Relaxed point defects in SrNi4O8 (R-3m)

Each is one defect in a periodic cell, named by the atoms that it adds and removes. Nearby atoms may have rearranged, and its site needn't be the most stable one. Unless it was free, the lattice is the bulk crystal's, which may come from another functional.

One Ni vacancy (Ni23O48Sr6), relaxed in r2SCAN:
77
Lattice="2.8317 -8.1744 5.9531 -8.4951 -1.6349 -5.9531 19.8218 -8.1744 5.9531" pbc="T T T"
O -4.143 -2.402 -3.949
Ni -5.663 -3.27 -2.977
Ni -2.797 -3.256 -2.976
O -5.643 -6.511 -2.045
O -0.028 -6.544 -2.046
O -2.812 -6.418 -1.996
O 2.825 -6.371 -1.97
O 1.259 -4.198 -2.027
O -4.146 -4.124 -2.007
O -1.407 -4.123 -2.047
O -2.821 -1.639 -1.999
Sr 2.812 -4.526 -0.232
Sr -5.622 -9.777 -0.004
Sr -0.021 -9.732 0.02
O 1.413 -10.575 2.04
O 9.902 -10.591 2.047
O 12.641 -10.59 2.007
O 4.087 -10.503 2
O 7.236 -10.516 2.027
O 0.001 -8.265 2.031
O 5.67 -8.343 1.97
O 11.307 -8.296 1.996
O 2.814 -8.152 2.038
O 8.523 -8.169 2.046
O 1.526 -5.656 1.958
O 4.265 -5.688 2.005
O 7.105 -5.719 2.009
O 9.917 -5.749 2.024
O 2.855 -3.348 1.989
O 5.682 -3.248 2.008
Ni 2.859 -6.517 2.949
Ni 1.422 -4.086 2.948
Ni 11.292 -11.458 2.976
Ni 2.868 -11.439 2.964
Ni 8.459 -11.449 2.989
Ni 1.442 -8.971 3.01
Ni 4.268 -9.009 2.997
Ni 7.064 -9.014 3.009
Ni 9.894 -8.991 3.003
Ni 12.714 -9.006 2.988
Ni 15.568 -8.993 3.005
Ni 0 -6.54 2.977
Ni 5.667 -6.543 2.952
Ni 8.495 -6.54 2.977
Ni 11.323 -6.536 3.001
Ni 4.276 -4.073 2.965
Ni 7.096 -4.088 2.95
O 8.513 -14.736 3.915
O 11.326 -14.623 3.922
O 9.914 -12.313 3.913
O 12.638 -12.312 3.949
O 11.308 -9.831 3.945
O 9.885 -7.36 3.944
O 12.725 -7.391 3.948
O 4.253 -7.324 3.919
O 7.073 -7.33 3.929
O 7.24 -12.385 3.953
O 2.839 -9.676 4.018
O 8.5 -9.663 4.039
O 14.136 -9.732 3.964
O 5.66 -9.618 4.015
O 1.528 -7.358 3.95
O 15.464 -7.423 3.995
Sr 11.348 -13.156 5.933
Sr 16.949 -13.112 5.957
Sr 14.178 -8.553 6.185
O 11.322 -11.591 7.867
O 14.162 -11.636 7.891
O 16.983 -11.578 7.888
O 16.97 -16.377 7.998
O 15.568 -13.929 7.987
O 18.294 -13.895 7.956
O 19.811 -11.44 7.952
Ni 18.38 -12.282 8.897
Ni 12.758 -12.24 8.897
Ni 15.554 -12.245 8.909
Ni 16.963 -14.736 8.958
